Relaxed crystal structures

Mg4Se3 (P-43m), relaxed in r2SCAN:
{"group": "P-43m", "cell": {"a": 5.716}, "sites": [["Mg", "4e", 0.2266, 0.2266, 0.2266], ["Se", "3c", 0, 0.5, 0.5]]}
